Relaxed structures from a DFT study of interstitial F in amorphous InGaZnO4

They can include metastable forms and reference structures, such as a clean host or a free molecule. Learned potentials proposed many of the starting structures, and made any amorphous part.

A periodic cell (FGa24In24O96Zn24, charge -1), relaxed in r2SCAN:
169
Lattice="12.855 0 0 0 12.855 0 0 0 12.855" pbc="T T T"
O 6.603 10.086 0.025
O 5.433 7.519 0.183
O 11.29 8.672 0.333
O 0.882 7.792 0.382
O 8.264 7.51 0.492
In 2.902 7.934 0.453
O 3.042 10.003 0.482
Zn 4.777 10.837 0.866
O 0.879 3.993 0.996
O 0.257 10.998 1.017
In 7.953 11.564 0.964
Ga 5.858 0.791 1.1
Zn 8.023 3.396 1.146
Zn 11.259 10.48 1.14
In 5.13 5.765 1.341
Ga 6.66 8.549 1.311
Zn 0.745 0.432 1.475
Ga 10.339 1.03 1.472
In 11.721 4.164 1.464
O 11.173 6.093 1.525
Zn 2.492 3.055 1.597
O 9.935 2.873 1.731
Zn 12.399 7.498 1.707
O 4.371 1.729 1.813
Zn 9.412 6.706 1.896
O 6.666 4.562 1.964
O 6.107 12.066 2.037
O 7.024 1.94 2.087
O 3.477 6.896 2.133
O 2.336 12.211 2.088
O 11.862 0.513 2.334
O 5.231 9.472 2.252
O 7.862 9.816 2.308
O 9.105 12.801 2.355
O 3.771 4.285 2.598
O 6.304 7.075 2.824
In 1.395 10.513 2.778
O 1.625 1.814 2.907
O 10.605 10.516 3.018
In 5.537 3.073 3.103
O 0.316 8.574 3.157
In 3.342 0.635 3.348
O 8.935 5.249 3.284
Ga 3.008 5.657 3.485
O 9.922 7.846 3.451
Zn 4.629 8.146 3.55
Zn 7.955 0.958 3.55
O 11.847 3.832 3.589
Ga 9.146 9.484 3.565
Ga 7.147 5.648 3.715
O 1.229 6.051 3.743
In 6.205 10.805 3.693
Zn 9.987 3.087 3.849
Zn 11.039 12.334 3.85
O 2.751 9.331 3.856
Zn 11.808 9.431 4.19
Ga 1.684 7.862 4.313
O 0.027 11.189 4.34
In 0.137 1.909 4.362
O 4.346 11.979 4.479
O 4.465 1.98 4.622
O 8.326 2.524 4.615
Ga 0.059 4.932 4.641
O 10.985 1.436 4.66
O 6.101 4.433 4.679
O 3.534 6.902 4.786
O 7.027 12.575 4.795
In 9.854 6.29 4.882
O 5.434 9.371 5.043
O 8.164 9.944 5.069
O 1.067 3.577 5.349
Zn 3.689 10.322 5.308
O 7.806 6.702 5.362
O 11.789 6.002 5.592
In 5.337 0.447 5.843
O 11.005 8.92 5.83
O 10.262 11.953 5.818
O 0.866 0.632 5.901
Zn 4.815 3.598 5.895
Zn 8.368 11.769 5.88
Ga 0.615 11.705 6.016
O 1.188 8.054 6.062
In 6.978 8.498 6.164
O 2.203 10.912 6.435
Zn 10.641 1.022 6.51
O 9.415 4.852 6.506
In 7.918 2.988 6.568
O 3.485 4.699 6.62
Zn 12.284 7.683 6.679
Ga 10.73 10.45 6.803
O 5.82 2.244 6.942
In 3.946 6.74 6.936
Ga 1.903 3.82 7.01
Ga 7.826 5.817 7.17
Ga 1.989 9.269 7.198
O 6.004 6.808 7.268
O 3.832 8.96 7.277
O 8.94 1.4 7.398
O 12.383 11.001 7.402
Zn 11.272 5.183 7.54
O 11.899 1.916 7.644
F 7.674 11.993 7.701
O 4.648 12.593 7.668
O 2.507 2.276 7.841
O 0.574 4.818 7.777
Zn 0.864 1.168 7.851
O 6.839 9.556 7.957
O 7.345 4.286 8.124
O 8.419 7.245 8.141
O 11.55 6.999 8.249
O 9.712 10.024 8.245
In 5.077 10.608 8.266
In 4.461 1.853 8.562
O 2.836 6.809 8.706
O 1.145 9.052 8.765
Zn 6.718 7.585 9.047
Ga 8.134 10.639 9.101
Ga 8.608 1.032 9.153
Ga 11.44 2.655 9.229
In 10.033 8.053 9.15
O 0.985 12.571 9.229
O 11.134 4.466 9.371
In 1.133 5.899 9.428
In 12.688 10.546 9.523
Zn 2.768 12.128 9.619
O 6.96 1.673 9.781
O 3.655 10.509 9.758
O 4.77 3.465 9.923
In 2.965 8.591 9.882
O 6.417 11.171 9.943
O 9.885 2.048 10.005
O 8.922 12.239 10.015
In 6.829 3.865 10.142
O 0.069 2.139 10.201
O 5.3 8.245 10.176
O 4.083 0.669 10.278
O 8.299 9.162 10.411
O 11.323 9.099 10.512
O 6.671 5.976 10.597
O 1.91 4.428 10.716
In 6.122 0.074 10.95
Ga 11.177 5.491 10.92
O 12.69 6.567 10.929
O 11.811 12.007 10.851
Ga 0.288 0.435 10.976
O 9.782 6.698 11.037
Zn 6.36 9.557 11.105
Ga 3.581 3.934 11.25
O 1.005 9.681 11.23
Ga 5.055 6.741 11.352
O 3.189 7.218 11.406
Ga 10.107 12.316 11.446
O 1.963 12.373 11.679
Zn 9.782 2.781 11.795
Ga 12.636 8.297 11.782
In 0.644 3.246 11.922
Zn 8.146 6.018 11.911
Ga 3.293 0.768 12.027
O 8.16 3.953 12.026
O 11.352 4.037 12.117
In 9.56 8.8 12.052
O 4.625 5.052 12.258
O 2.937 2.527 12.37
O 10.117 0.963 12.514
Ga 1.569 10.784 12.579
O 7.233 0.413 12.657
O 0.309 1.28 12.662
O 9.698 10.958 12.719
O 4.687 12.662 12.698

A periodic cell (FGa24In24O96Zn24, charge -1), relaxed in HSE06:
169
Lattice="12.855 0 0 0 12.855 0 0 0 12.855" pbc="T T T"
O 6.595 10.088 0.022
O 5.46 7.508 0.181
O 0.871 7.755 0.349
O 11.286 8.675 0.318
In 2.873 7.932 0.423
O 8.277 7.526 0.48
O 3.042 9.988 0.471
Zn 4.776 10.827 0.855
O 0.847 3.967 1
O 0.264 10.965 1.035
In 7.94 11.554 0.958
Ga 5.856 0.783 1.109
Zn 11.251 10.488 1.138
Zn 8.012 3.407 1.161
In 5.118 5.778 1.333
Ga 6.661 8.555 1.3
Zn 0.715 0.43 1.492
Ga 10.299 1.008 1.452
In 11.704 4.165 1.47
Zn 2.464 3.054 1.611
O 11.179 6.088 1.573
O 9.942 2.859 1.739
Zn 12.406 7.501 1.693
O 4.362 1.717 1.816
Zn 9.418 6.735 1.9
O 6.624 4.56 1.956
O 6.101 12.059 2.039
O 6.997 1.952 2.097
O 3.46 6.9 2.098
O 2.309 12.207 2.109
O 11.808 0.431 2.272
O 5.241 9.475 2.252
O 7.859 9.812 2.298
O 9.055 12.804 2.331
O 3.743 4.293 2.599
O 6.273 7.068 2.826
In 1.375 10.518 2.796
O 1.618 1.8 2.936
O 10.59 10.514 3.022
In 5.499 3.082 3.083
O 0.312 8.577 3.159
In 3.345 0.626 3.333
O 8.893 5.286 3.255
Zn 7.923 0.958 3.547
Ga 2.988 5.681 3.458
O 9.918 7.854 3.48
Zn 4.618 8.154 3.537
O 11.866 3.818 3.591
Ga 9.132 9.485 3.563
Ga 7.12 5.649 3.706
O 1.218 6.061 3.746
In 6.199 10.803 3.689
O 2.733 9.333 3.847
Zn 10.061 2.987 3.862
Zn 11.09 12.32 3.857
Zn 11.79 9.425 4.176
Ga 1.673 7.87 4.32
In 0.213 1.923 4.448
O 0.028 11.193 4.364
O 4.342 11.994 4.47
O 4.464 1.975 4.61
O 8.4 2.478 4.648
Ga 0.045 4.943 4.634
O 11.086 1.397 4.673
O 6.12 4.399 4.666
O 3.519 6.906 4.771
O 7.011 12.567 4.797
In 9.822 6.261 4.861
O 5.417 9.385 5.043
O 8.133 9.939 5.052
Zn 3.675 10.34 5.278
O 1.066 3.616 5.379
O 7.79 6.712 5.365
O 11.755 5.993 5.577
In 5.332 0.455 5.829
O 11.018 8.958 5.836
O 10.252 11.956 5.833
O 0.921 0.614 5.939
Zn 4.824 3.591 5.887
Zn 8.359 11.749 5.871
Ga 0.625 11.696 6.039
O 1.182 8.048 6.068
In 6.954 8.504 6.156
O 2.203 10.882 6.427
Zn 10.644 1.014 6.522
O 9.389 4.856 6.494
In 7.924 2.99 6.566
O 3.501 4.707 6.61
Zn 12.258 7.68 6.653
Ga 10.743 10.468 6.819
O 5.813 2.235 6.945
In 3.948 6.737 6.92
Ga 1.918 3.853 7.033
Ga 7.818 5.825 7.162
Ga 1.993 9.252 7.203
O 5.994 6.82 7.251
O 3.831 8.939 7.319
O 8.953 1.43 7.416
O 12.391 11.011 7.43
Zn 11.25 5.208 7.547
O 11.917 1.911 7.648
O 4.659 12.595 7.645
F 7.683 12.001 7.692
O 0.6 4.845 7.811
Zn 0.885 1.17 7.882
O 2.516 2.304 7.854
O 6.83 9.569 7.944
O 7.329 4.288 8.106
O 11.499 7.023 8.22
O 8.405 7.233 8.158
O 9.697 10.024 8.231
In 5.094 10.638 8.261
In 4.453 1.848 8.56
O 2.861 6.78 8.699
O 1.195 9.074 8.794
Zn 6.706 7.583 9.028
In 10.014 8.069 9.141
Ga 8.142 10.656 9.097
Ga 8.624 1.05 9.165
Ga 11.455 2.657 9.225
O 1.006 12.569 9.254
O 11.132 4.463 9.359
In 1.183 5.888 9.464
In 12.705 10.54 9.542
Zn 2.777 12.099 9.676
O 6.985 1.685 9.806
In 3.052 8.57 9.819
O 3.697 10.499 9.759
O 4.773 3.442 9.938
O 6.434 11.196 9.939
O 9.906 2.057 10.004
O 8.938 12.25 10.004
In 6.823 3.866 10.126
O 0.069 2.139 10.212
O 5.326 8.237 10.186
O 4.099 0.668 10.279
O 8.312 9.182 10.411
O 11.316 9.1 10.493
O 6.664 5.952 10.599
O 1.916 4.42 10.753
O 11.812 12.015 10.844
Ga 11.186 5.498 10.896
O 12.691 6.578 10.89
In 6.13 0.089 10.953
Ga 0.293 0.432 10.978
O 9.791 6.702 11.029
Zn 6.38 9.575 11.091
Ga 3.59 3.92 11.266
O 0.963 9.709 11.253
Ga 5.069 6.738 11.36
O 3.21 7.245 11.387
Ga 10.11 12.317 11.441
O 1.979 12.368 11.694
Zn 9.787 2.795 11.786
Ga 12.628 8.303 11.765
In 0.635 3.239 11.93
Zn 8.156 6.015 11.895
Ga 3.301 0.77 12.031
O 8.161 3.954 12.031
In 9.567 8.802 12.042
O 11.36 4.058 12.113
O 4.607 5.064 12.263
O 2.949 2.521 12.381
O 10.102 0.967 12.497
Ga 1.568 10.784 12.594
O 7.221 0.401 12.664
O 0.34 1.274 12.656
O 9.689 10.962 12.712
O 4.693 12.67 12.697
